Relaxed structures from a DFT study of these cases:
- a single Co adatom on bare cubic TaN(100), distorted
- a 2-atom Co cluster on bare cubic TaN(100), distorted
- a 3-atom Co cluster on bare cubic TaN(100), distorted
- a 4-atom Co cluster on bare cubic TaN(100), distorted
- a 5-atom Co cluster on bare cubic TaN(100), distorted
- a 6-atom Co cluster on bare cubic TaN(100), distorted

They can include metastable forms and reference structures, such as a clean host or a free molecule. Learned potentials proposed many of the starting structures, and made any amorphous part.

A slab (Co6N48Ta48, net moment 9.6 μB), relaxed in r2SCAN+rVV10 with the first 32 atoms held:
102
Lattice="12.4087 0 0 0 12.4087 0 0 0 23.4" pbc="T T F"
N 0 0 2
N 3.102 0 2
N 6.204 0 2
N 9.307 0 2
Ta 1.551 1.551 2
Ta 4.653 1.551 2
Ta 7.755 1.551 2
Ta 10.858 1.551 2
N 0 3.102 2
N 3.102 3.102 2
N 6.204 3.102 2
N 9.307 3.102 2
Ta 1.551 4.653 2
Ta 4.653 4.653 2
Ta 7.755 4.653 2
Ta 10.858 4.653 2
N 0 6.204 2
N 3.102 6.204 2
N 6.204 6.204 2
N 9.307 6.204 2
Ta 1.551 7.755 2
Ta 4.653 7.755 2
Ta 7.755 7.755 2
Ta 10.858 7.755 2
N 0 9.306 2
N 3.102 9.306 2
N 6.204 9.306 2
N 9.307 9.306 2
Ta 1.551 10.858 2
Ta 4.653 10.858 2
Ta 7.755 10.858 2
Ta 10.858 10.858 2
Ta 0.162 0.01 4.133
Ta 6.389 0 4.126
Ta 9.143 0.003 4.1
N 10.87 1.408 4.143
N 1.557 1.737 4.12
N 7.755 1.693 4.15
Ta 6.054 3.093 4.144
Ta 9.476 3.095 4.102
Ta 12.23 3.111 4.129
N 1.556 4.481 4.146
N 7.741 4.475 4.139
N 4.694 4.837 4.108
Ta 0.165 6.19 4.129
Ta 6.401 6.207 4.117
N 4.696 7.582 4.145
N 10.854 7.575 4.128
N 1.517 7.934 4.127
N 7.765 7.943 4.105
Ta 6.037 9.326 4.13
Ta 12.222 9.307 4.121
N 1.526 10.679 4.141
N 4.651 11.036 4.133
N 10.884 11.037 4.143
N 4.659 1.374 4.151
Ta 3.24 3.11 4.234
N 10.873 4.819 4.169
Ta 2.991 6.212 4.236
Ta 3.224 9.302 4.238
N 7.74 10.692 4.161
Ta 2.975 12.404 4.238
Ta 9.176 6.178 4.273
Ta 9.442 9.333 4.277
N 9.278 0.118 6.207
Ta 1.66 1.49 6.234
Ta 4.547 1.579 6.244
N 9.344 2.978 6.211
Ta 4.577 4.627 6.201
Ta 7.803 7.642 6.213
Ta 1.664 7.712 6.223
Ta 4.556 7.772 6.236
Ta 10.828 7.85 6.221
Ta 1.645 10.871 6.222
N 6.163 0.016 6.262
N 0.054 3.079 6.255
Ta 1.659 4.726 6.263
Ta 7.884 4.691 6.336
Ta 4.571 10.773 6.262
Ta 10.741 10.806 6.337
N 0.03 12.384 6.348
N 6.184 3.105 6.36
Ta 10.747 4.723 6.396
N 0.013 6.241 6.365
N 6.209 6.178 6.421
N 0.008 9.322 6.42
N 6.205 9.255 6.354
Ta 7.885 10.771 6.387
N 3.053 3.115 6.638
N 9.379 6.3 6.635
N 9.25 9.193 6.632
Ta 10.923 1.419 6.729
Ta 7.705 1.671 6.744
N 3.162 6.209 6.733
N 3.06 9.286 6.72
N 3.161 12.382 6.658
Co 11.881 3.312 8.077
Co 6.751 12.163 8.084
Co 9.352 3.298 8.177
Co 9.293 12.187 8.168
Co 10.588 1.479 9.092
Co 8.054 1.596 9.098

A slab (Co6N48Ta48, net moment 6.6 μB), relaxed in RPBE with the first 32 atoms held:
102
Lattice="12.4087 0 0 0 12.4087 0 0 0 23.4" pbc="T T F"
N 0 0 2
N 3.102 0 2
N 6.204 0 2
N 9.307 0 2
Ta 1.551 1.551 2
Ta 4.653 1.551 2
Ta 7.755 1.551 2
Ta 10.858 1.551 2
N 0 3.102 2
N 3.102 3.102 2
N 6.204 3.102 2
N 9.307 3.102 2
Ta 1.551 4.653 2
Ta 4.653 4.653 2
Ta 7.755 4.653 2
Ta 10.858 4.653 2
N 0 6.204 2
N 3.102 6.204 2
N 6.204 6.204 2
N 9.307 6.204 2
Ta 1.551 7.755 2
Ta 4.653 7.755 2
Ta 7.755 7.755 2
Ta 10.858 7.755 2
N 0 9.306 2
N 3.102 9.306 2
N 6.204 9.306 2
N 9.307 9.306 2
Ta 1.551 10.858 2
Ta 4.653 10.858 2
Ta 7.755 10.858 2
Ta 10.858 10.858 2
Ta 9.181 0.014 4.133
Ta 9.434 3.086 4.134
Ta 0.14 0.009 4.191
N 4.657 1.384 4.178
N 10.867 1.424 4.196
N 1.549 1.717 4.178
N 7.748 1.676 4.197
Ta 6.067 3.092 4.19
Ta 12.255 3.111 4.158
N 1.558 4.496 4.192
N 7.736 4.496 4.194
N 4.677 4.812 4.16
Ta 0.13 6.185 4.182
Ta 6.353 6.212 4.165
N 4.678 7.61 4.168
N 10.847 7.588 4.164
N 1.531 7.901 4.167
N 7.768 7.921 4.164
Ta 6.079 9.327 4.182
Ta 12.263 9.296 4.166
N 1.529 10.697 4.16
N 4.649 11.015 4.192
N 10.879 11.013 4.193
Ta 6.36 12.398 4.157
Ta 3.212 3.104 4.278
N 10.854 4.788 4.256
Ta 3.004 6.204 4.279
Ta 9.189 6.179 4.321
Ta 3.205 9.306 4.279
Ta 9.428 9.33 4.32
N 7.764 10.722 4.259
Ta 2.993 12.406 4.275
N 6.159 0.005 6.343
N 9.263 0.07 6.279
Ta 1.645 1.53 6.34
Ta 4.564 1.575 6.338
N 9.353 3.027 6.281
N 0.051 3.098 6.338
Ta 4.574 4.662 6.302
Ta 1.646 7.745 6.317
Ta 7.799 7.68 6.306
Ta 4.561 7.769 6.317
Ta 10.819 7.828 6.307
Ta 1.635 10.845 6.301
Ta 1.64 4.712 6.361
Ta 7.84 4.706 6.401
Ta 4.57 10.795 6.359
Ta 10.78 10.803 6.401
N 6.184 3.123 6.453
Ta 10.793 4.733 6.513
N 0.015 6.245 6.495
N 6.195 9.265 6.496
Ta 7.829 10.776 6.515
N 0.025 12.386 6.451
N 6.199 6.191 6.55
N 0.012 9.318 6.554
N 9.354 6.278 6.743
N 9.264 9.231 6.744
Ta 10.909 1.436 6.845
Ta 7.706 1.659 6.841
N 3.078 3.124 6.773
N 3.131 12.386 6.769
N 3.132 6.222 6.869
N 3.078 9.288 6.874
Co 11.955 3.21 8.194
Co 9.438 3.251 8.204
Co 6.67 12.297 8.199
Co 9.191 12.263 8.204
Co 10.537 1.5 9.288
Co 8.09 1.608 9.281

A slab (Co6N48Ta48, net moment 9.6 μB), relaxed in r2SCAN+rVV10 with the first 32 atoms held:
102
Lattice="12.4087 0 0 0 12.4087 0 0 0 23.4" pbc="T T F"
N 0 0 2
N 3.102 0 2
N 6.204 0 2
N 9.307 0 2
Ta 1.551 1.551 2
Ta 4.653 1.551 2
Ta 7.755 1.551 2
Ta 10.858 1.551 2
N 0 3.102 2
N 3.102 3.102 2
N 6.204 3.102 2
N 9.307 3.102 2
Ta 1.551 4.653 2
Ta 4.653 4.653 2
Ta 7.755 4.653 2
Ta 10.858 4.653 2
N 0 6.204 2
N 3.102 6.204 2
N 6.204 6.204 2
N 9.307 6.204 2
Ta 1.551 7.755 2
Ta 4.653 7.755 2
Ta 7.755 7.755 2
Ta 10.858 7.755 2
N 0 9.306 2
N 3.102 9.306 2
N 6.204 9.306 2
N 9.307 9.306 2
Ta 1.551 10.858 2
Ta 4.653 10.858 2
Ta 7.755 10.858 2
Ta 10.858 10.858 2
Ta 0.165 0.049 4.13
Ta 2.917 0.026 4.144
N 4.649 1.387 4.137
N 7.781 1.755 4.104
Ta 3.274 3.105 4.148
Ta 9.482 3.111 4.135
N 1.577 4.45 4.115
N 10.819 4.842 4.113
N 4.639 4.858 4.117
Ta 2.9 6.203 4.139
Ta 9.137 6.234 4.134
N 4.627 7.592 4.131
N 10.87 7.566 4.116
N 1.531 7.901 4.103
N 7.734 7.951 4.1
Ta 3.256 9.317 4.106
Ta 12.239 9.294 4.098
N 1.531 10.711 4.089
N 10.852 11.037 4.135
N 4.643 11.053 4.139
Ta 6.331 0.003 4.214
Ta 9.144 0.002 4.161
N 10.832 1.383 4.153
N 1.583 1.749 4.188
Ta 6.08 3.129 4.222
N 7.789 4.497 4.165
Ta 0.169 6.178 4.165
Ta 6.327 6.221 4.234
Ta 6.031 9.329 4.236
Ta 9.473 9.302 4.221
N 7.755 10.681 4.152
Ta 12.3 3.079 4.273
Ta 7.695 1.516 6.196
Ta 4.79 1.644 6.239
Ta 4.75 4.607 6.205
Ta 10.955 4.589 6.196
Ta 1.502 4.659 6.207
Ta 7.669 4.682 6.242
Ta 7.69 7.725 6.202
N 0.115 9.203 6.197
N 3.008 9.185 6.212
Ta 7.692 10.84 6.225
N 12.277 0.004 6.258
N 3.223 0.106 6.268
Ta 10.945 1.678 6.274
Ta 4.725 7.823 6.293
Ta 10.788 7.89 6.298
Ta 1.54 10.811 6.285
Ta 1.496 1.536 6.434
N 3.126 3.101 6.425
N 9.306 3.12 6.429
N 3.102 6.193 6.353
N 9.3 6.204 6.433
N 12.375 6.231 6.425
Ta 4.717 10.822 6.354
Ta 10.771 10.781 6.37
N 9.279 12.393 6.435
N 9.175 9.301 6.52
N 6.259 9.296 6.629
N 6.181 12.393 6.602
N 0.066 3.124 6.689
N 6.29 3.128 6.702
N 6.165 6.219 6.656
Ta 1.54 7.641 6.792
Co 3.092 9.614 8.078
Co 12.312 9.566 8.075
Co 0.269 12.092 8.09
Co 2.695 12.109 8.072
Co 1.543 8.136 9.102
Co 1.489 10.685 9.404

A slab (Co6N48Ta48, net moment 7.7 μB), relaxed in RPBE with the first 32 atoms held:
102
Lattice="12.4087 0 0 0 12.4087 0 0 0 23.4" pbc="T T F"
N 0 0 2
N 3.102 0 2
N 6.204 0 2
N 9.307 0 2
Ta 1.551 1.551 2
Ta 4.653 1.551 2
Ta 7.755 1.551 2
Ta 10.858 1.551 2
N 0 3.102 2
N 3.102 3.102 2
N 6.204 3.102 2
N 9.307 3.102 2
Ta 1.551 4.653 2
Ta 4.653 4.653 2
Ta 7.755 4.653 2
Ta 10.858 4.653 2
N 0 6.204 2
N 3.102 6.204 2
N 6.204 6.204 2
N 9.307 6.204 2
Ta 1.551 7.755 2
Ta 4.653 7.755 2
Ta 7.755 7.755 2
Ta 10.858 7.755 2
N 0 9.306 2
N 3.102 9.306 2
N 6.204 9.306 2
N 9.307 9.306 2
Ta 1.551 10.858 2
Ta 4.653 10.858 2
Ta 7.755 10.858 2
Ta 10.858 10.858 2
N 1.535 4.49 4.149
N 1.548 7.885 4.147
Ta 3.233 9.303 4.142
Ta 12.27 9.289 4.134
Ta 0.137 0.022 4.156
Ta 2.956 0.028 4.159
Ta 6.321 -0.001 4.223
Ta 9.162 -0.001 4.205
N 4.648 1.412 4.179
N 10.839 1.397 4.173
N 7.769 1.706 4.153
Ta 3.204 3.099 4.247
N 7.767 4.516 4.167
N 4.649 4.812 4.173
N 10.836 4.817 4.157
Ta 0.134 6.207 4.183
Ta 2.943 6.196 4.175
Ta 6.325 6.215 4.213
Ta 9.15 6.216 4.192
N 4.631 7.596 4.18
N 10.851 7.591 4.18
N 7.749 7.934 4.154
N 1.544 10.72 4.162
N 7.75 10.691 4.18
N 4.639 11.018 4.199
N 10.857 11.011 4.195
N 1.545 1.707 4.255
Ta 6.108 3.115 4.263
Ta 9.426 3.109 4.267
Ta 12.295 3.085 4.309
Ta 6.059 9.314 4.31
Ta 9.448 9.307 4.312
N 12.336 0.032 6.338
N 3.163 0.077 6.331
Ta 7.682 1.621 6.317
Ta 1.506 4.622 6.293
Ta 4.732 4.553 6.318
Ta 7.678 4.572 6.333
Ta 10.873 4.581 6.298
Ta 7.727 7.774 6.297
N 0.083 9.178 6.291
N 3.018 9.174 6.298
Ta 7.725 10.814 6.314
Ta 4.757 1.645 6.352
Ta 10.864 1.638 6.351
N 3.078 6.2 6.435
Ta 4.717 7.839 6.378
Ta 10.787 7.862 6.39
Ta 1.544 10.807 6.399
Ta 4.72 10.81 6.449
N 9.281 0.006 6.523
Ta 1.502 1.641 6.479
N 9.296 6.19 6.531
N 12.4 6.22 6.48
Ta 10.777 10.797 6.452
N 6.185 6.202 6.634
N 6.202 12.399 6.629
N 3.113 3.113 6.657
N 9.284 3.117 6.701
N 9.215 9.301 6.732
N 12.394 3.132 6.819
N 6.256 9.297 6.776
N 6.227 3.118 7.004
Ta 1.544 7.651 6.971
Co 3.072 9.621 8.19
Co 12.387 9.616 8.189
Co 0.276 12.063 8.206
Co 2.758 12.075 8.193
Co 1.532 8.143 9.29
Co 1.525 10.669 9.603
